Relaxed structures from a DFT study of a Si dangling bond (backed by two Si and one Ge, a model of the Pb1 centre) near the interface of SiO2 on Si0.75Ge0.25(001) strained to Si

They can include metastable forms and reference structures, such as a clean host or a free molecule. Learned potentials proposed many of the starting structures, and made any amorphous part.

A reaction's end (Ge20H7O69Si113, charge +1), relaxed in r2SCAN:
209
Lattice="10.8886 0 0 0 10.8886 0 0.5327 0.1803 30.2467" pbc="T T T"
O 8.333 2.702 0.245
O 2.821 8.188 0.152
Si 4.413 4.104 0.632
Si 1.664 7.092 0.588
Si 3.941 9.312 0.622
Si 1.29 1.267 0.702
Si 7.459 7.367 0.748
Si 9.147 9.094 0.737
Si 7.256 1.557 0.755
Si 9.451 3.77 0.825
Si 2.821 5.406 1.837
Si 5.588 8.194 1.931
Si 2.834 0.03 1.965
Si 5.689 2.758 2.048
Si 8.328 5.515 1.956
Si 0.101 8.194 1.956
Si 8.298 10.839 2.086
Si 0.056 2.599 2.167
Si 4.211 6.767 3.246
Si 4.222 1.393 3.317
Si 1.509 4.061 3.307
Si 1.476 9.543 3.332
Si 7.007 4.142 3.385
Si 9.706 6.796 3.363
Si 6.858 9.54 3.396
Si 9.622 1.268 3.506
Si 2.877 8.162 4.64
Si 2.883 2.75 4.699
Ge 0.145 5.399 4.746
Ge 5.54 5.437 4.73
Si 8.303 8.176 4.698
Si 8.319 2.745 4.765
Ge 0.13 10.809 4.828
Ge 5.514 10.899 4.777
Ge 1.526 1.383 6.136
Si 4.199 4.068 6.142
Ge 1.543 6.821 6.112
Ge 6.949 6.829 6.132
Si 4.16 9.489 6.126
Ge 6.939 1.398 6.159
Si 9.666 4.05 6.165
Si 9.616 9.465 6.177
Si 5.557 2.746 7.534
Si 11.019 2.714 7.538
Si 2.875 5.435 7.525
Si 8.304 5.417 7.509
Si 11.011 8.137 7.514
Si 5.548 8.182 7.514
Si 2.851 10.861 7.518
Si 8.298 10.874 7.53
Si 4.197 1.369 8.853
Si 9.643 1.359 8.897
Si 1.518 4.055 8.872
Si 6.951 4.07 8.892
Si 4.209 6.818 8.895
Si 9.655 6.777 8.864
Si 1.484 9.497 8.869
Si 6.922 9.522 8.877
Si 2.886 2.725 10.246
Si 8.298 8.148 10.202
Si 8.306 2.73 10.281
Ge 5.57 5.428 10.283
Ge 11.007 5.385 10.251
Si 2.855 8.187 10.262
Ge 11 10.846 10.269
Ge 5.532 10.897 10.255
Si 9.6 9.468 11.621
Ge 1.549 1.344 11.651
Ge 6.894 1.405 11.694
Si 9.664 4.049 11.689
Si 4.204 4.053 11.681
Ge 1.506 6.778 11.655
Ge 6.982 6.818 11.681
Si 4.172 9.555 11.665
Si 11.055 2.688 13.017
Si 10.939 8.105 12.981
Si 5.56 8.224 12.979
Si 8.222 10.801 12.977
Si 5.521 2.768 13.14
Si 2.901 5.431 13.064
Si 8.341 5.413 13.078
Si 2.869 10.886 13.124
Si 9.661 1.236 14.232
Si 1.435 9.404 14.301
Si 1.586 3.976 14.412
Si 4.264 6.885 14.359
Si 6.884 9.502 14.421
Si 6.95 4.135 14.464
Si 9.637 6.81 14.463
Si 4.197 1.396 14.555
Si 8.327 2.6 15.629
Si 10.92 10.699 15.596
Si 2.832 8.165 15.708
Ge 11.158 5.486 15.768
Ge 5.761 5.759 15.831
Si 8.246 8.185 15.813
Ge 5.596 10.897 15.895
Si 3.066 2.939 15.971
O 1.11 0.786 16.365
Si 10.23 3.503 16.519
H 8.102 5.15 16.721
H 8.796 5.414 16.806
Si 4.255 4.582 17.091
Si 3.959 9.636 17.111
Si 9.424 9.706 17.079
Si 7.32 1.111 17.163
Si 1.891 6.575 17.154
Si 0.847 1.954 17.45
O 2.334 2.595 17.467
Ge 6.896 7.203 17.545
O 8.399 10.87 17.647
O 3.067 5.572 17.674
H 3.022 10.58 17.776
O 5.105 3.976 18.337
O 6.846 1.98 18.448
O 1.127 7.175 18.447
O 10.022 8.924 18.387
Si 5.323 8.605 18.648
O 11.099 1.309 18.767
Si 6.394 3.388 19.112
O 7.665 4.415 19.109
O 9.612 6.373 19.145
Si 10.644 7.639 19.165
Si 8.031 5.994 19.382
O 5.937 9.893 19.477
O 4.737 7.569 19.779
Si 10.905 1.272 20.379
O 5.906 3.118 20.608
O 11.028 8.122 20.653
O 9.326 1.233 20.769
O 0.717 2.614 20.899
O 0.68 10.774 20.907
O 4.644 0.829 21.012
O 7.767 6.288 20.962
Si 5.636 10.447 20.981
O 3.301 3.047 21.193
Si 4.568 7.698 21.396
Si 4.739 2.386 21.459
Si 10.919 9.444 21.587
O 7.032 10.942 21.598
O 1.594 4.991 21.65
O 3.047 7.293 21.747
Si 1.827 3.375 21.791
O 4.934 9.231 21.798
O 9.337 9.726 21.822
Si 8.592 0.274 21.869
O 5.55 6.701 22.189
Si 7.039 6.119 22.414
Si 2.334 6.097 22.575
O 6.999 4.565 22.881
O 5.212 2.562 22.995
O 0.774 9.185 22.983
O 8.763 0.943 23.316
O 1.606 2.807 23.281
O 3.484 5.271 23.358
O 7.748 6.984 23.581
O 1.338 6.723 23.672
Si 6.213 3.516 23.846
H 2.032 3.221 24.039
Si 0.672 8.105 24.182
O 10.03 7.796 24.514
O 7.212 2.563 24.679
Si 8.086 1.202 24.755
O 5.35 4.379 24.907
Si 3.922 5.125 24.899
Si 8.597 7.237 24.94
O 7.166 10.803 25.151
O 2.752 4.192 25.535
O 1.398 8.685 25.482
O 4.028 6.575 25.585
O 8.742 5.825 25.737
O 9.303 1.428 25.791
O 7.939 8.365 25.904
O 5.422 8.831 25.957
H 2.862 10.641 26.133
Si 6.868 9.556 26.155
O 0.751 2.689 26.385
Si 4.527 7.67 26.671
Si 2.156 9.475 26.671
Si 2.028 3.567 26.84
Si 10.151 2.245 26.89
O 9.357 3.625 27.22
Si 8.969 5.203 27.218
O 3.234 8.415 27.302
O 3.107 2.623 27.58
O 5.274 4.167 27.654
O 6.921 10.185 27.654
O 1.62 4.797 27.796
O 5.386 6.849 27.783
O 1.078 9.978 27.77
O 10.174 6.046 27.93
O 5.371 1.458 27.965
O 7.593 5.378 28.04
O 10.354 1.218 28.134
Si 4.562 2.828 28.249
Si 6.014 5.456 28.331
Si 6.15 0.242 28.715
Si 0.578 5.541 28.777
Si 11.018 10.779 28.804
O 9.908 9.753 29.408
O 1.384 6.74 29.503
O 5.096 10.208 29.533
H 7.709 7.316 29.56
O 7.22 0.94 29.698
O 4.419 3.117 29.84
O 10.924 4.46 29.842
O 5.776 5.362 29.94
H 2.343 2.39 29.957
O 0.962 0.325 30.118

A reaction's end (Ge20H7O69Si113, charge +1), relaxed in HSE06:
209
Lattice="10.8886 0 0 0 10.8886 0 0.5327 0.1803 30.2467" pbc="T T T"
O 2.825 8.195 0.178
O 8.328 2.716 0.273
Si 4.412 4.125 0.64
Si 1.668 7.099 0.606
Si 3.944 9.317 0.643
Si 1.289 1.274 0.717
Si 7.254 1.568 0.77
Si 9.447 3.782 0.85
Si 7.465 7.382 0.78
Si 9.155 9.109 0.757
Si 2.825 5.422 1.857
Si 2.827 0.033 1.98
Si 8.326 5.526 1.981
Si 0.102 8.201 1.972
Si 5.589 8.204 1.952
Si 5.684 2.771 2.055
Si 8.296 10.852 2.1
Si 0.055 2.606 2.18
Si 4.214 1.407 3.323
Si 1.508 4.072 3.317
Si 4.209 6.781 3.265
Si 1.474 9.55 3.347
Si 7 4.152 3.398
Si 9.704 6.81 3.379
Si 6.858 9.554 3.409
Si 9.616 1.282 3.519
Si 2.879 2.763 4.707
Ge 5.535 5.448 4.743
Si 2.875 8.175 4.653
Si 8.3 8.191 4.706
Si 8.313 2.76 4.775
Ge 0.143 5.411 4.756
Ge 0.125 10.82 4.838
Ge 5.508 10.915 4.784
Ge 1.52 1.398 6.144
Ge 1.537 6.836 6.123
Ge 6.945 6.844 6.139
Si 4.154 9.505 6.136
Ge 6.93 1.414 6.168
Si 4.19 4.081 6.153
Si 9.66 4.064 6.173
Si 9.608 9.48 6.186
Si 11.013 2.73 7.545
Si 5.545 2.76 7.541
Si 8.299 5.431 7.514
Si 2.868 5.45 7.532
Si 5.542 8.199 7.518
Si 11.003 8.155 7.52
Si 2.844 10.876 7.525
Si 8.29 10.89 7.535
Si 4.183 1.386 8.862
Si 9.632 1.379 8.899
Si 1.513 4.071 8.879
Si 6.939 4.088 8.891
Si 4.198 6.838 8.896
Si 9.648 6.795 8.865
Si 1.474 9.515 8.874
Si 6.913 9.54 8.88
Si 8.291 8.165 10.196
Si 2.879 2.746 10.256
Si 8.29 2.748 10.275
Ge 5.556 5.443 10.279
Ge 11 5.406 10.251
Si 2.846 8.206 10.263
Ge 5.522 10.914 10.258
Ge 10.99 10.868 10.27
Si 9.585 9.487 11.613
Ge 1.533 1.371 11.657
Ge 6.886 1.422 11.694
Si 4.201 4.074 11.691
Si 9.646 4.069 11.677
Ge 1.507 6.791 11.658
Ge 6.964 6.842 11.671
Si 4.157 9.574 11.668
Si 11.009 2.702 13.01
Si 10.939 8.134 12.967
Si 5.543 8.238 12.977
Si 8.213 10.816 12.97
Si 5.527 2.791 13.149
Si 2.891 5.437 13.076
Si 8.317 5.43 13.059
Si 2.856 10.914 13.12
Si 9.611 1.267 14.229
Si 1.417 9.443 14.298
Si 1.541 3.986 14.39
Si 4.27 6.889 14.365
Si 9.582 6.865 14.427
Si 6.861 9.529 14.409
Si 4.178 1.428 14.547
Si 6.956 4.162 14.481
Si 8.332 2.627 15.628
Ge 0.35 5.624 15.622
Si 10.899 10.746 15.582
Si 2.85 8.216 15.678
Ge 5.776 5.763 15.845
Si 8.238 8.239 15.805
Si 3.029 2.975 15.947
Ge 5.577 10.927 15.884
O 1.09 0.86 16.31
H 10.312 4.916 16.872
Si 7.286 1.162 17.134
Si 9.953 3.387 17.103
Si 4.211 4.616 17.073
Si 1.887 6.664 17.127
Si 3.975 9.647 17.109
Si 9.409 9.762 17.083
O 2.324 2.629 17.446
Si 0.861 1.946 17.476
Ge 6.932 7.194 17.517
O 3.029 5.624 17.633
O 8.378 10.929 17.626
H 3.03 10.565 17.797
O 5.008 3.985 18.336
O 6.809 2.047 18.41
O 1.084 7.224 18.408
O 9.975 8.955 18.39
H 9.499 3.672 18.476
Si 5.335 8.583 18.633
O 0.347 1.187 18.794
Si 6.309 3.422 19.102
O 7.53 4.499 19.133
O 9.594 6.407 19.165
Si 10.618 7.679 19.161
Si 8.011 6.038 19.398
O 5.936 9.87 19.463
O 4.741 7.555 19.765
Si 10.945 1.235 20.391
O 5.842 3.113 20.593
O 11.039 8.151 20.639
O 9.356 1.184 20.737
O 0.694 2.614 20.892
O 4.657 0.801 21.018
O 7.773 6.327 20.98
Si 5.648 10.422 20.969
O 0.722 10.775 20.994
O 3.267 2.981 21.243
Si 4.568 7.682 21.381
Si 4.721 2.353 21.471
O 1.604 4.975 21.648
Si 10.939 9.436 21.621
O 7.055 10.902 21.563
O 3.051 7.27 21.735
Si 1.796 3.358 21.806
O 4.94 9.211 21.783
Si 8.607 0.256 21.854
O 9.361 9.715 21.855
O 5.548 6.692 22.18
Si 7.035 6.121 22.422
Si 2.343 6.08 22.574
O 6.989 4.564 22.871
O 5.229 2.537 22.992
O 0.788 9.146 23.01
O 8.748 0.955 23.288
O 1.53 2.818 23.296
O 3.49 5.259 23.36
O 7.726 6.971 23.608
O 1.351 6.696 23.676
Si 6.215 3.507 23.838
H 1.952 3.229 24.055
Si 0.672 8.062 24.2
O 10.029 7.747 24.502
Si 8.1 1.212 24.74
O 7.222 2.567 24.669
O 5.341 4.353 24.902
Si 3.928 5.121 24.9
Si 8.591 7.229 24.954
O 7.192 10.814 25.162
O 1.37 8.635 25.514
O 2.747 4.216 25.55
O 4.063 6.573 25.572
O 9.331 1.45 25.753
O 8.729 5.829 25.765
O 7.962 8.384 25.904
O 5.447 8.831 25.96
H 2.831 10.613 26.096
Si 6.885 9.568 26.162
O 0.764 2.7 26.397
Si 4.55 7.667 26.662
Si 2.15 9.449 26.671
Si 10.162 2.245 26.878
Si 2.036 3.58 26.855
O 9.363 3.619 27.221
Si 8.975 5.197 27.236
O 3.253 8.409 27.285
O 3.123 2.64 27.584
O 5.302 4.163 27.667
O 6.917 10.199 27.659
O 1.625 4.792 27.827
O 5.404 6.842 27.773
O 1.093 9.963 27.786
O 10.186 6.036 27.94
O 5.366 1.461 27.997
O 10.354 1.194 28.101
O 7.609 5.373 28.07
Si 4.571 2.839 28.264
Si 6.028 5.458 28.341
Si 6.154 0.247 28.734
Si 0.582 5.542 28.799
Si 11.027 10.777 28.802
O 9.924 9.759 29.429
O 1.39 6.737 29.526
H 7.717 7.321 29.594
O 5.114 10.21 29.561
O 7.223 0.949 29.713
O 4.412 3.146 29.848
O 10.918 4.477 29.871
O 5.772 5.379 29.946
H 2.372 2.403 29.996
O 0.965 0.357 30.104

A reaction's end (Ge20H7O69Si113, charge +1), relaxed in HSE06:
209
Lattice="10.8886 0 0 0 10.8886 0 0.5327 0.1803 30.2467" pbc="T T T"
O 2.832 8.189 0.189
O 8.333 2.71 0.284
Si 4.423 4.121 0.649
Si 1.676 7.093 0.62
Si 1.297 1.267 0.726
Si 3.95 9.312 0.656
Si 7.259 1.562 0.783
Si 7.472 7.376 0.791
Si 9.162 9.104 0.769
Si 9.451 3.776 0.861
Si 2.836 5.416 1.867
Si 2.831 0.026 1.993
Si 8.333 5.52 1.993
Si 0.109 8.195 1.983
Si 5.597 8.199 1.963
Si 5.689 2.764 2.066
Si 8.303 10.847 2.112
Si 0.063 2.6 2.189
Si 4.221 1.399 3.335
Si 1.518 4.065 3.325
Si 4.218 6.775 3.276
Si 7.007 4.144 3.409
Si 9.712 6.803 3.39
Si 1.48 9.542 3.36
Si 6.866 9.547 3.421
Si 9.625 1.275 3.531
Si 2.887 2.756 4.718
Si 2.883 8.167 4.665
Si 8.309 8.183 4.717
Si 8.321 2.753 4.786
Ge 0.153 5.403 4.765
Ge 5.543 5.441 4.754
Ge 0.133 10.813 4.85
Ge 5.516 10.907 4.795
Ge 1.546 6.827 6.136
Si 4.163 9.496 6.147
Ge 1.53 1.39 6.155
Ge 6.94 1.405 6.179
Si 4.199 4.072 6.163
Si 9.671 4.055 6.183
Ge 6.955 6.835 6.15
Si 9.617 9.471 6.198
Si 2.878 5.439 7.543
Si 8.312 5.424 7.524
Si 11.011 8.147 7.532
Si 5.551 8.189 7.529
Si 2.854 10.867 7.536
Si 8.299 10.879 7.547
Si 0.132 2.719 7.555
Si 5.556 2.752 7.551
Si 4.194 1.377 8.871
Si 9.643 1.366 8.911
Si 1.52 4.059 8.888
Si 6.955 4.077 8.899
Si 4.209 6.827 8.906
Si 9.657 6.787 8.88
Si 1.484 9.507 8.884
Si 6.923 9.529 8.892
Si 8.3 8.159 10.214
Si 2.886 2.732 10.264
Si 8.305 2.737 10.286
Ge 5.573 5.433 10.286
Ge 11.01 5.395 10.261
Si 2.855 8.195 10.269
Ge 5.534 10.904 10.268
Ge 10.999 10.855 10.286
Si 9.599 9.473 11.637
Ge 1.542 1.358 11.673
Ge 6.9 1.41 11.704
Si 4.214 4.061 11.688
Si 9.66 4.055 11.69
Ge 1.515 6.783 11.664
Ge 6.977 6.828 11.687
Si 4.167 9.562 11.672
Si 11.043 2.713 13.031
Si 10.939 8.102 12.988
Si 5.553 8.233 12.983
Si 8.232 10.814 12.991
Si 5.527 2.773 13.149
Si 2.915 5.433 13.065
Si 8.336 5.418 13.073
Si 2.863 10.89 13.13
Si 9.641 1.275 14.252
Si 1.424 9.414 14.305
Si 1.56 4.036 14.401
Si 4.268 6.889 14.365
Si 6.872 9.518 14.418
Si 6.954 4.147 14.472
Si 9.62 6.814 14.46
Si 4.184 1.408 14.552
Si 10.901 10.711 15.59
Si 8.296 2.608 15.655
Si 2.817 8.16 15.703
Ge 11.118 5.489 15.774
Ge 5.771 5.75 15.83
Si 8.242 8.195 15.791
Si 3.036 2.964 15.937
Ge 5.57 10.899 15.898
O 1.099 0.765 16.386
Si 10.184 3.524 16.637
Si 4.227 4.591 17.067
Si 1.857 6.576 17.142
Si 3.964 9.603 17.114
Si 9.404 9.712 17.066
Si 7.29 1.113 17.163
Si 0.849 1.947 17.441
O 2.322 2.605 17.437
Ge 6.927 7.171 17.51
O 8.381 10.877 17.634
O 3.041 5.578 17.651
H 3.041 10.528 17.821
H 9.319 3.801 18.342
O 5.071 3.966 18.309
H 10.083 3.977 18.426
O 1.11 7.176 18.447
O 9.997 8.915 18.367
O 6.843 1.996 18.454
Si 5.348 8.572 18.638
O 11.107 1.355 18.785
Si 6.351 3.397 19.095
O 7.626 4.437 19.086
O 9.602 6.379 19.177
Si 10.633 7.651 19.16
Si 8.012 6.019 19.382
O 5.943 9.874 19.457
O 4.78 7.547 19.787
Si 10.91 1.292 20.394
O 5.87 3.15 20.594
O 11.025 8.154 20.637
O 9.331 1.251 20.779
O 0.7 2.639 20.923
O 0.686 10.796 20.911
O 4.661 0.837 20.977
O 7.739 6.28 20.96
Si 5.642 10.447 20.952
O 3.283 3.024 21.223
Si 4.584 7.705 21.396
Si 4.733 2.383 21.454
Si 10.921 9.464 21.582
O 7.038 10.936 21.566
O 1.603 4.998 21.666
O 3.065 7.288 21.736
Si 1.818 3.384 21.818
O 4.926 9.246 21.775
O 9.343 9.743 21.816
Si 8.588 0.282 21.865
O 5.566 6.74 22.225
Si 7.042 6.127 22.43
Si 2.344 6.112 22.581
O 6.979 4.576 22.893
O 5.227 2.547 22.98
O 0.771 9.202 22.976
O 8.738 0.94 23.316
O 1.583 2.825 23.305
O 3.481 5.287 23.374
O 7.788 6.972 23.585
O 1.347 6.754 23.663
Si 6.203 3.51 23.847
H 1.991 3.245 24.068
Si 0.682 8.13 24.182
O 10.047 7.816 24.531
O 7.207 2.567 24.676
Si 8.084 1.211 24.762
O 5.322 4.347 24.91
Si 3.916 5.127 24.913
Si 8.617 7.249 24.952
O 7.172 10.818 25.182
O 1.416 8.721 25.467
O 2.731 4.218 25.553
O 4.056 6.572 25.595
O 9.313 1.456 25.775
O 8.768 5.848 25.761
O 7.945 8.382 25.898
O 5.433 8.832 25.982
Si 6.873 9.566 26.177
H 2.877 10.657 26.171
O 0.76 2.694 26.41
Si 4.536 7.669 26.685
Si 2.163 9.482 26.682
Si 10.155 2.251 26.894
Si 2.032 3.577 26.864
O 9.366 3.633 27.226
Si 8.985 5.213 27.236
O 3.233 8.409 27.298
O 3.129 2.643 27.585
O 5.309 4.163 27.673
O 6.917 10.191 27.675
O 1.622 4.789 27.835
O 5.387 6.844 27.798
O 1.074 9.969 27.777
O 5.37 1.46 28.007
O 7.607 5.395 28.05
O 10.19 6.044 27.956
O 10.345 1.201 28.119
Si 4.575 2.84 28.27
Si 6.03 5.46 28.348
Si 6.156 0.245 28.748
Si 0.585 5.54 28.813
Si 11.022 10.78 28.81
O 9.926 9.76 29.441
O 1.398 6.731 29.54
H 7.727 7.316 29.605
O 5.113 10.21 29.573
O 7.227 0.945 29.725
O 4.413 3.148 29.852
O 10.919 4.472 29.879
H 2.386 2.396 30.01
O 5.792 5.368 29.955
O 0.976 0.354 30.104
